Relaxed crystal structures

In4Se5S (C2/m), relaxed in r2SCAN+rVV10:
{"group": "C2/m", "cell": {"a": 16.922, "b": 3.912, "c": 7.914, "beta": 106.48}, "sites": [["In", "4i", 0.1716, 0, 0.6199], ["In", "4i", 0.4952, 0, 0.2397], ["Se", "2a", 0, 0, 0], ["Se", "4i", 0.3334, 0, 0.1505], ["Se", "4i", 0.3399, 0, 0.6305], ["S", "2c", 0, 0, 0.5]]}

In4Se5S (C2/m), relaxed in r2SCAN+rVV10:
{"group": "C2/m", "cell": {"a": 19.641, "b": 3.9, "c": 15.837, "beta": 124.39}, "sites": [["In", "4i", 0.1706, 0, 0.1031], ["In", "4i", 0.1692, 0, 0.6199], ["In", "4i", 0.499, 0, 0.1305], ["In", "4i", 0.4912, 0, 0.6237], ["Se", "4i", 0.0347, 0, 0.2716], ["Se", "4i", 0.3373, 0, 0.0195], ["Se", "4i", 0.3292, 0, 0.495], ["Se", "4i", 0.3353, 0, 0.7812], ["Se", "4i", 0.3447, 0, 0.2665], ["S", "2a", 0, 0, 0], ["S", "2c", 0, 0, 0.5]]}

In23MoSe30S6 (Cm), relaxed in r2SCAN+rVV10:
{"group": "Cm", "cell": {"a": 19.605, "b": 11.731, "c": 16.76, "beta": 126.53}, "sites": [["Mo", "2a", 0.506, 0, 0.1391], ["In", "4b", 0.4938, 0.3335, 0.1311], ["In", "2a", 0.4807, 0, 0.8131], ["In", "4b", 0.4811, 0.3338, 0.813], ["In", "2a", 0.1444, 0, 0.081], ["In", "4b", 0.1424, 0.3327, 0.0786], ["In", "2a", 0.8223, 0, 0.9063], ["In", "4b", 0.8229, 0.3357, 0.9098], ["In", "2a", 0.1793, 0, 0.6318], ["In", "4b", 0.1795, 0.3334, 0.6322], ["In", "2a", 0.8366, 0, 0.3632], ["In", "4b", 0.836, 0.3334, 0.3631], ["In", "2a", 0.4872, 0, 0.5934], ["In", "4b", 0.4876, 0.3332, 0.5942], ["In", "2a", 0.5247, 0, 0.3685], ["In", "4b", 0.5256, 0.3326, 0.3726], ["Se", "2a", 0.0532, 0, 0.2813], ["Se", "4b", 0.0526, 0.3352, 0.2772], ["Se", "2a", 0.94, 0, 0.689], ["Se", "4b", 0.9409, 0.3332, 0.6895], ["Se", "2a", 0.3389, 0, 0.0311], ["Se", "4b", 0.3237, 0.3343, 0.0175], ["Se", "2a", 0.6382, 0, 0.9637], ["Se", "4b", 0.6385, 0.3338, 0.9642], ["Se", "2a", 0.3223, 0, 0.4654], ["Se", "4b", 0.3224, 0.3336, 0.4649], ["Se", "2a", 0.6845, 0, 0.5246], ["Se", "4b", 0.6855, 0.3327, 0.5254], ["Se", "2a", 0.3412, 0, 0.8023], ["Se", "4b", 0.3424, 0.3314, 0.8039], ["Se", "2a", 0.6692, 0, 0.2057], ["Se", "4b", 0.6703, 0.333, 0.2067], ["Se", "2a", 0.3611, 0, 0.268], ["Se", "4b", 0.3616, 0.333, 0.2672], ["Se", "2a", 0.6553, 0, 0.7335], ["Se", "4b", 0.6557, 0.3337, 0.7344], ["S", "2a", -0.0098, 0, 0.0242], ["S", "4b", -0.0089, 0.343, 0.0312], ["S", "2a", 0.0094, 0, 0.5062], ["S", "4b", 0.0093, 0.3327, 0.5065]]}

ScIn22MoSe30S6 (Cm), relaxed in r2SCAN+rVV10:
{"group": "Cm", "cell": {"a": 19.637, "b": 11.695, "c": 15.731, "beta": 124.3}, "sites": [["Mo", "2a", 0.5049, 0, 0.1266], ["In", "4b", 0.4977, 0.3331, 0.1292], ["Sc", "2a", 0.4982, 0, 0.8759], ["In", "4b", 0.5013, 0.3394, 0.8645], ["In", "2a", 0.1708, 0, 0.1058], ["In", "4b", 0.1717, 0.3359, 0.1025], ["In", "2a", 0.8293, 0, 0.8963], ["In", "4b", 0.828, 0.3367, 0.8986], ["In", "2a", 0.1691, 0, 0.6196], ["In", "4b", 0.1707, 0.3337, 0.619], ["In", "2a", 0.8311, 0, 0.3799], ["In", "4b", 0.8298, 0.3343, 0.3807], ["In", "2a", 0.4944, 0, 0.6252], ["In", "4b", 0.4912, 0.3283, 0.6209], ["In", "2a", 0.5071, 0, 0.3709], ["In", "4b", 0.5085, 0.3329, 0.3747], ["Se", "2a", 0.0348, 0, 0.2712], ["Se", "4b", 0.0321, 0.3409, 0.263], ["Se", "2a", 0.9629, 0, 0.7222], ["Se", "4b", 0.9736, 0.3387, 0.7381], ["Se", "2a", 0.3452, 0, 0.0278], ["Se", "4b", 0.3367, 0.3339, 0.0194], ["Se", "2a", 0.6611, 0, 0.9782], ["Se", "4b", 0.6617, 0.3344, 0.9805], ["Se", "2a", 0.3318, 0, 0.5002], ["Se", "4b", 0.3299, 0.3328, 0.4967], ["Se", "2a", 0.67, 0, 0.5014], ["Se", "4b", 0.6698, 0.3327, 0.5017], ["Se", "2a", 0.3315, 0, 0.7777], ["Se", "4b", 0.3383, 0.3303, 0.7836], ["Se", "2a", 0.6673, 0, 0.2211], ["Se", "4b", 0.6638, 0.3311, 0.2192], ["Se", "2a", 0.343, 0, 0.2664], ["Se", "4b", 0.3459, 0.3311, 0.2669], ["Se", "2a", 0.6591, 0, 0.7344], ["Se", "4b", 0.6543, 0.3319, 0.7326], ["S", "2a", 0.0003, 0, 0.0003], ["S", "4b", 0, 0.3488, 0.0061], ["S", "2a", -0.0001, 0, 0.4985], ["S", "4b", 0.0007, 0.3351, 0.5008]]}

In31MoSe40S8 (P1), relaxed in r2SCAN+rVV10:
{"group": "P1", "cell": {"a": 10.278, "b": 15.632, "c": 15.831, "alpha": 90.03, "beta": 103.51, "gamma": 55.21}, "sites": [["Mo", "1a", 0.9921, 0.6283, 0.1214], ["In", "1a", 0.9878, 0.1298, 0.1232], ["In", "1a", 0.9904, 0.3784, 0.1241], ["In", "1a", 0.9894, 0.8787, 0.1237], ["In", "1a", 0.9916, 0.1283, 0.6291], ["In", "1a", 0.9887, 0.3806, 0.6243], ["In", "1a", 0.9848, 0.6303, 0.6205], ["In", "1a", 0.9895, 0.8772, 0.6242], ["In", "1a", 0.0107, 0.1207, 0.3879], ["In", "1a", 0.0083, 0.366, 0.3915], ["In", "1a", 0.0083, 0.6212, 0.3822], ["In", "1a", 0.0068, 0.8774, 0.3921], ["In", "1a", 0.0083, 0.1212, 0.8866], ["In", "1a", 0.0083, 0.3741, 0.8892], ["In", "1a", 0.0141, 0.6196, 0.8879], ["In", "1a", 0.0097, 0.8689, 0.8888], ["In", "1a", 0.3378, 0.1231, 0.308], ["In", "1a", 0.3391, 0.3746, 0.3029], ["In", "1a", 0.3372, 0.6222, 0.3029], ["In", "1a", 0.341, 0.8721, 0.3088], ["In", "1a", 0.3396, 0.123, 0.809], ["In", "1a", 0.3406, 0.3729, 0.8097], ["In", "1a", 0.3406, 0.6217, 0.8098], ["In", "1a", 0.3429, 0.8714, 0.8092], ["In", "1a", 0.6585, 0.1287, 0.1881], ["In", "1a", 0.6498, 0.3815, 0.1858], ["In", "1a", 0.6591, 0.6292, 0.1881], ["In", "1a", 0.6578, 0.8771, 0.1883], ["In", "1a", 0.6598, 0.1274, 0.6939], ["In", "1a", 0.6572, 0.379, 0.6933], ["In", "1a", 0.6569, 0.6297, 0.6898], ["In", "1a", 0.657, 0.878, 0.69], ["Se", "1a", 0.0512, 0.9804, 0.0112], ["Se", "1a", 0.0505, 0.2309, 0.0108], ["Se", "1a", 0.9512, 0.5232, 0.9974], ["Se", "1a", 0.9499, 0.7643, 0.997], ["Se", "1a", 0.9459, 0.0223, 0.4956], ["Se", "1a", 0.9458, 0.2685, 0.4954], ["Se", "1a", 0.0512, 0.4811, 0.5104], ["Se", "1a", 0.0504, 0.7299, 0.5103], ["Se", "1a", 0.6643, 0.0034, 0.0735], ["Se", "1a", 0.6666, 0.25, 0.0705], ["Se", "1a", 0.6664, 0.4982, 0.0726], ["Se", "1a", 0.6686, 0.7494, 0.0762], ["Se", "1a", 0.665, -0.0009, 0.5763], ["Se", "1a", 0.6629, 0.2514, 0.5798], ["Se", "1a", 0.6633, 0.5031, 0.5762], ["Se", "1a", 0.6628, 0.7515, 0.5717], ["Se", "1a", 0.331, 0.001, 0.4266], ["Se", "1a", 0.3286, 0.252, 0.4208], ["Se", "1a", 0.3357, 0.4993, 0.419], ["Se", "1a", 0.3262, 0.7526, 0.421], ["Se", "1a", 0.3357, -0.0007, 0.9223], ["Se", "1a", 0.3306, 0.2542, 0.925], ["Se", "1a", 0.3347, 0.4996, 0.9274], ["Se", "1a", 0.3329, 0.7474, 0.9249], ["Se", "1a", 0.6818, 0.245, 0.3111], ["Se", "1a", 0.6865, 0.4969, 0.3133], ["Se", "1a", 0.6827, 0.7441, 0.3185], ["Se", "1a", 0.6857, 0.989, 0.3139], ["Se", "1a", 0.6818, 0.2447, 0.8209], ["Se", "1a", 0.6824, 0.4933, 0.8176], ["Se", "1a", 0.6802, 0.7449, 0.8132], ["Se", "1a", 0.6826, 0.9955, 0.8178], ["Se", "1a", 0.3245, 0.0033, 0.1869], ["Se", "1a", 0.324, 0.255, 0.1826], ["Se", "1a", 0.3196, 0.5055, 0.176], ["Se", "1a", 0.3234, 0.7521, 0.1827], ["Se", "1a", 0.3203, 0.0049, 0.6814], ["Se", "1a", 0.3217, 0.2514, 0.6849], ["Se", "1a", 0.3227, 0.5042, 0.6872], ["Se", "1a", 0.3205, 0.7575, 0.6845], ["S", "1a", 0.002, -0.0008, 0.2483], ["S", "1a", 0.0026, 0.2498, 0.2486], ["S", "1a", 0.0015, 0.5112, 0.2355], ["S", "1a", 0.0009, 0.7387, 0.2354], ["S", "1a", 0.0007, 0.0003, 0.7507], ["S", "1a", 0.0004, 0.25, 0.7502], ["S", "1a", 0.0004, 0.5008, 0.7487], ["S", "1a", 0.0001, 0.7493, 0.7494]]}

In4Se5S (C2/m), relaxed in r2SCANh:
{"group": "C2/m", "cell": {"a": 16.937, "b": 3.921, "c": 7.998, "beta": 106.13}, "sites": [["In", "4i", 0.1693, 0, 0.616], ["In", "4i", 0.4963, 0, 0.2389], ["Se", "2a", 0, 0, 0], ["Se", "4i", 0.3354, 0, 0.1578], ["Se", "4i", 0.3398, 0, 0.6296], ["S", "2c", 0, 0, 0.5]]}

YIn30MoSe40S8 (P1), relaxed in r2SCAN+rVV10:
{"group": "P1", "cell": {"a": 10.301, "b": 15.64, "c": 15.788, "alpha": 89.99, "beta": 103.41, "gamma": 55.3}, "sites": [["Mo", "1a", 0.9918, 0.6284, 0.1227], ["In", "1a", 0.9858, 0.1314, 0.1184], ["In", "1a", 0.9923, 0.3768, 0.1222], ["In", "1a", 0.9877, 0.8805, 0.1209], ["In", "1a", 0.9929, 0.1278, 0.6282], ["In", "1a", 0.9922, 0.3797, 0.623], ["In", "1a", 0.9845, 0.6311, 0.618], ["In", "1a", 0.992, 0.8759, 0.6221], ["In", "1a", 0.0119, 0.1206, 0.3874], ["In", "1a", 0.0087, 0.3627, 0.3867], ["Y", "1a", 0.0153, 0.619, 0.3758], ["In", "1a", 0.0058, 0.8818, 0.3858], ["In", "1a", 0.0084, 0.1214, 0.8826], ["In", "1a", 0.0068, 0.376, 0.8858], ["In", "1a", 0.0158, 0.6189, 0.8876], ["In", "1a", 0.0098, 0.8679, 0.8864], ["In", "1a", 0.3371, 0.1236, 0.3082], ["In", "1a", 0.3469, 0.3722, 0.3046], ["In", "1a", 0.3436, 0.6195, 0.3038], ["In", "1a", 0.3443, 0.8702, 0.3077], ["In", "1a", 0.3399, 0.1231, 0.8099], ["In", "1a", 0.3409, 0.3729, 0.8096], ["In", "1a", 0.3398, 0.6223, 0.8092], ["In", "1a", 0.3444, 0.8709, 0.8101], ["In", "1a", 0.6594, 0.1278, 0.1879], ["In", "1a", 0.6478, 0.3828, 0.185], ["In", "1a", 0.6536, 0.6313, 0.1877], ["In", "1a", 0.6514, 0.8791, 0.1891], ["In", "1a", 0.6624, 0.1264, 0.6954], ["In", "1a", 0.6578, 0.3789, 0.6932], ["In", "1a", 0.6586, 0.6292, 0.6915], ["In", "1a", 0.6577, 0.878, 0.6913], ["Se", "1a", 0.049, 0.9814, 0.0092], ["Se", "1a", 0.0494, 0.2322, 0.0084], ["Se", "1a", 0.9529, 0.5231, 0.9987], ["Se", "1a", 0.9499, 0.7635, 0.9977], ["Se", "1a", 0.946, 0.0221, 0.495], ["Se", "1a", 0.9441, 0.2696, 0.4947], ["Se", "1a", 0.0376, 0.4852, 0.507], ["Se", "1a", 0.0373, 0.7364, 0.5066], ["Se", "1a", 0.664, 0.0025, 0.0735], ["Se", "1a", 0.6668, 0.25, 0.07], ["Se", "1a", 0.6691, 0.4977, 0.0724], ["Se", "1a", 0.6696, 0.7493, 0.0775], ["Se", "1a", 0.6682, 0.9981, 0.5774], ["Se", "1a", 0.6653, 0.2499, 0.5804], ["Se", "1a", 0.6678, 0.5023, 0.5774], ["Se", "1a", 0.6638, 0.7514, 0.5732], ["Se", "1a", 0.3301, 0.0007, 0.4261], ["Se", "1a", 0.3285, 0.252, 0.4221], ["Se", "1a", 0.3621, 0.4897, 0.4204], ["Se", "1a", 0.3245, 0.7533, 0.421], ["Se", "1a", 0.3361, 0.9992, 0.9233], ["Se", "1a", 0.3293, 0.2551, 0.9255], ["Se", "1a", 0.3356, 0.4996, 0.9273], ["Se", "1a", 0.3323, 0.7474, 0.9255], ["Se", "1a", 0.6847, 0.2434, 0.3104], ["Se", "1a", 0.686, 0.4974, 0.3125], ["Se", "1a", 0.6699, 0.7486, 0.3188], ["Se", "1a", 0.682, 0.9906, 0.314], ["Se", "1a", 0.6805, 0.2459, 0.8213], ["Se", "1a", 0.6803, 0.4938, 0.818], ["Se", "1a", 0.681, 0.7447, 0.8149], ["Se", "1a", 0.6822, 0.9957, 0.8192], ["Se", "1a", 0.317, 0.0069, 0.1852], ["Se", "1a", 0.3244, 0.2555, 0.1832], ["Se", "1a", 0.3183, 0.5056, 0.1747], ["Se", "1a", 0.3183, 0.7523, 0.181], ["Se", "1a", 0.3201, 0.0053, 0.6818], ["Se", "1a", 0.3222, 0.251, 0.6852], ["Se", "1a", 0.3195, 0.5055, 0.6855], ["Se", "1a", 0.3205, 0.7582, 0.6847], ["S", "1a", -0.0006, 0.9982, 0.2479], ["S", "1a", 0.0021, 0.2514, 0.2491], ["S", "1a", 0.0024, 0.5098, 0.2376], ["S", "1a", -0.0001, 0.7395, 0.2377], ["S", "1a", 0.0012, 0.0009, 0.752], ["S", "1a", 0.0004, 0.2493, 0.7512], ["S", "1a", 0.0006, 0.5002, 0.7506], ["S", "1a", 0, 0.7503, 0.7504]]}

MgIn30TcSe40S8 (P1), relaxed in r2SCAN+rVV10:
{"group": "P1", "cell": {"a": 10.272, "b": 15.625, "c": 15.786, "alpha": 89.98, "beta": 103.44, "gamma": 55.21}, "sites": [["Tc", "1a", 0.991, 0.6287, 0.1181], ["In", "1a", 0.9876, 0.1306, 0.1144], ["In", "1a", 0.9917, 0.3787, 0.1188], ["In", "1a", 0.9901, 0.8786, 0.1184], ["In", "1a", 0.9925, 0.1282, 0.6231], ["In", "1a", 0.9914, 0.3834, 0.6123], ["In", "1a", 0.9816, 0.6322, 0.5998], ["In", "1a", 0.9925, 0.8722, 0.6112], ["In", "1a", 0.0117, 0.1203, 0.3802], ["In", "1a", 0.0071, 0.3637, 0.3828], ["Mg", "1a", 0.0129, 0.62, 0.3659], ["In", "1a", 0.0072, 0.8821, 0.3822], ["In", "1a", 0.0094, 0.1216, 0.8795], ["In", "1a", 0.0072, 0.3718, 0.8756], ["In", "1a", 0.0147, 0.6196, 0.8777], ["In", "1a", 0.0098, 0.8726, 0.8765], ["In", "1a", 0.3386, 0.1229, 0.3071], ["In", "1a", 0.3423, 0.3749, 0.3054], ["In", "1a", 0.3389, 0.6201, 0.3046], ["In", "1a", 0.3557, 0.8663, 0.3093], ["In", "1a", 0.3399, 0.1229, 0.8115], ["In", "1a", 0.3423, 0.3722, 0.8113], ["In", "1a", 0.3399, 0.6224, 0.8107], ["In", "1a", 0.3434, 0.8717, 0.8113], ["In", "1a", 0.6608, 0.1273, 0.1875], ["In", "1a", 0.6483, 0.3827, 0.1839], ["In", "1a", 0.6594, 0.6301, 0.1889], ["In", "1a", 0.6582, 0.8759, 0.1894], ["In", "1a", 0.6609, 0.1272, 0.696], ["In", "1a", 0.6538, 0.3804, 0.6936], ["In", "1a", 0.6606, 0.6281, 0.693], ["In", "1a", 0.6608, 0.8772, 0.6934], ["Se", "1a", 0.0489, 0.9806, 0.0077], ["Se", "1a", 0.0493, 0.2334, 0.0071], ["Se", "1a", 0.9777, 0.5184, 1.0035], ["Se", "1a", 0.9754, 0.7497, 1.0031], ["Se", "1a", 0.9446, 0.0234, 0.4924], ["Se", "1a", 0.9446, 0.2687, 0.4924], ["Se", "1a", 0.0525, 0.4803, 0.503], ["Se", "1a", 0.0518, 0.7305, 0.502], ["Se", "1a", 0.6657, 0.0011, 0.073], ["Se", "1a", 0.6669, 0.2499, 0.0694], ["Se", "1a", 0.6679, 0.4996, 0.0716], ["Se", "1a", 0.675, 0.7471, 0.0747], ["Se", "1a", 0.6692, 0.9976, 0.5787], ["Se", "1a", 0.6643, 0.2506, 0.5807], ["Se", "1a", 0.6671, 0.5024, 0.5781], ["Se", "1a", 0.6646, 0.7513, 0.5744], ["Se", "1a", 0.3325, 0.0002, 0.4258], ["Se", "1a", 0.3284, 0.2513, 0.4213], ["Se", "1a", 0.3376, 0.4987, 0.4186], ["Se", "1a", 0.3276, 0.7528, 0.4211], ["Se", "1a", 0.3392, 0.9979, 0.9253], ["Se", "1a", 0.3309, 0.2544, 0.9275], ["Se", "1a", 0.3369, 0.4991, 0.9281], ["Se", "1a", 0.3339, 0.7473, 0.9273], ["Se", "1a", 0.6811, 0.2455, 0.3097], ["Se", "1a", 0.6841, 0.4972, 0.312], ["Se", "1a", 0.6841, 0.7435, 0.3183], ["Se", "1a", 0.6832, 0.9903, 0.3134], ["Se", "1a", 0.6775, 0.2469, 0.8216], ["Se", "1a", 0.6779, 0.4957, 0.8198], ["Se", "1a", 0.679, 0.7454, 0.8164], ["Se", "1a", 0.6801, 0.9956, 0.8211], ["Se", "1a", 0.3203, 0.0048, 0.1849], ["Se", "1a", 0.3239, 0.2563, 0.1836], ["Se", "1a", 0.3156, 0.5067, 0.1749], ["Se", "1a", 0.3215, 0.7515, 0.1828], ["Se", "1a", 0.319, 0.0056, 0.6826], ["Se", "1a", 0.3195, 0.2514, 0.6864], ["Se", "1a", 0.3135, 0.5078, 0.6863], ["Se", "1a", 0.3185, 0.7594, 0.6858], ["S", "1a", -0.0003, 0.9991, 0.248], ["S", "1a", 0.0013, 0.251, 0.248], ["S", "1a", -0.0009, 0.5145, 0.2324], ["S", "1a", -0.0016, 0.7366, 0.2324], ["S", "1a", -0.0005, 0.003, 0.7542], ["S", "1a", -0.0014, 0.2489, 0.7533], ["S", "1a", -0.0014, 0.4989, 0.7538], ["S", "1a", -0.0014, 0.7527, 0.7542]]}

CdIn30TcSe40S8 (P1), relaxed in r2SCAN+rVV10:
{"group": "P1", "cell": {"a": 10.278, "b": 15.578, "c": 15.798, "alpha": 89.84, "beta": 102.96, "gamma": 55.42}, "sites": [["Tc", "1a", 0.3312, 0.3761, 0.2935], ["Cd", "1a", 0.0116, 0.6194, 0.3787], ["In", "1a", 0.6633, 0.3763, 0.1972], ["In", "1a", 0.9896, 0.6278, 0.1162], ["In", "1a", 0.987, 0.1289, 0.118], ["In", "1a", 0.9886, 0.3832, 0.114], ["In", "1a", 0.9832, 0.8766, 0.1143], ["In", "1a", 0.9939, 0.1275, 0.6204], ["In", "1a", 0.9917, 0.3787, 0.6174], ["In", "1a", 0.9872, 0.6291, 0.6083], ["In", "1a", 0.9966, 0.8738, 0.6152], ["In", "1a", 0.0377, 0.1103, 0.3873], ["In", "1a", 0.0102, 0.3712, 0.379], ["In", "1a", 0.0094, 0.8726, 0.3779], ["In", "1a", 0.0073, 0.1213, 0.8799], ["In", "1a", 0.0084, 0.3727, 0.8783], ["In", "1a", 0.0115, 0.6201, 0.8766], ["In", "1a", 0.0113, 0.8692, 0.8784], ["In", "1a", 0.3452, 0.1213, 0.3102], ["In", "1a", 0.3387, 0.623, 0.3093], ["In", "1a", 0.36, 0.8667, 0.3155], ["In", "1a", 0.3418, 0.1221, 0.8096], ["In", "1a", 0.3405, 0.3718, 0.8094], ["In", "1a", 0.342, 0.6214, 0.8099], ["In", "1a", 0.3438, 0.872, 0.8096], ["In", "1a", 0.6623, 0.1275, 0.1973], ["In", "1a", 0.6389, 0.6355, 0.1874], ["In", "1a", 0.6586, 0.8785, 0.194], ["In", "1a", 0.6625, 0.1273, 0.6957], ["In", "1a", 0.6571, 0.3783, 0.6935], ["In", "1a", 0.6602, 0.6271, 0.6899], ["In", "1a", 0.6617, 0.8778, 0.6903], ["Se", "1a", 0.0478, 0.9809, 0.0105], ["Se", "1a", 0.0441, 0.2326, 0.0085], ["Se", "1a", 0.9418, 0.5225, 0.9863], ["Se", "1a", 0.9495, 0.7676, 0.9894], ["Se", "1a", 0.9487, 0.0231, 0.4885], ["Se", "1a", 0.9526, 0.2654, 0.4881], ["Se", "1a", 0.0571, 0.4748, 0.5105], ["Se", "1a", 0.0581, 0.7299, 0.5085], ["Se", "1a", 0.6617, 0.0063, 0.0788], ["Se", "1a", 0.6669, 0.2508, 0.0791], ["Se", "1a", 0.6673, 0.4961, 0.0782], ["Se", "1a", 0.6656, 0.7512, 0.0783], ["Se", "1a", 0.6748, -0.0019, 0.5771], ["Se", "1a", 0.6676, 0.2499, 0.5807], ["Se", "1a", 0.668, 0.4999, 0.5756], ["Se", "1a", 0.6694, 0.7494, 0.5728], ["Se", "1a", 0.356, -0.0052, 0.4323], ["Se", "1a", 0.335, 0.2595, 0.4129], ["Se", "1a", 0.3375, 0.4888, 0.41], ["Se", "1a", 0.3333, 0.7526, 0.4259], ["Se", "1a", 0.335, -0.0004, 0.9235], ["Se", "1a", 0.3312, 0.253, 0.9256], ["Se", "1a", 0.3308, 0.5005, 0.9272], ["Se", "1a", 0.3346, 0.7475, 0.9253], ["Se", "1a", 0.6354, 0.2618, 0.3158], ["Se", "1a", 0.6789, 0.5005, 0.317], ["Se", "1a", 0.6847, 0.741, 0.3177], ["Se", "1a", 0.6781, 0.9927, 0.32], ["Se", "1a", 0.6793, 0.2454, 0.8226], ["Se", "1a", 0.6772, 0.4933, 0.8164], ["Se", "1a", 0.6785, 0.7459, 0.8121], ["Se", "1a", 0.6805, 0.9969, 0.818], ["Se", "1a", 0.3186, 0.005, 0.1885], ["Se", "1a", 0.3151, 0.2599, 0.1812], ["Se", "1a", 0.3131, 0.5015, 0.1778], ["Se", "1a", 0.3151, 0.7543, 0.185], ["Se", "1a", 0.3201, 0.0054, 0.6808], ["Se", "1a", 0.3221, 0.2497, 0.6845], ["Se", "1a", 0.3186, 0.5054, 0.6865], ["Se", "1a", 0.322, 0.7589, 0.685], ["S", "1a", -0.0061, 0.0094, 0.2583], ["S", "1a", -0.0045, 0.2452, 0.259], ["S", "1a", 0.0258, 0.4857, 0.2467], ["S", "1a", -0.0012, 0.7574, 0.2464], ["S", "1a", 0.002, 0.0015, 0.7533], ["S", "1a", 0.0001, 0.25, 0.7512], ["S", "1a", -0.0011, 0.4989, 0.7502], ["S", "1a", 0.0006, 0.7512, 0.7509]]}
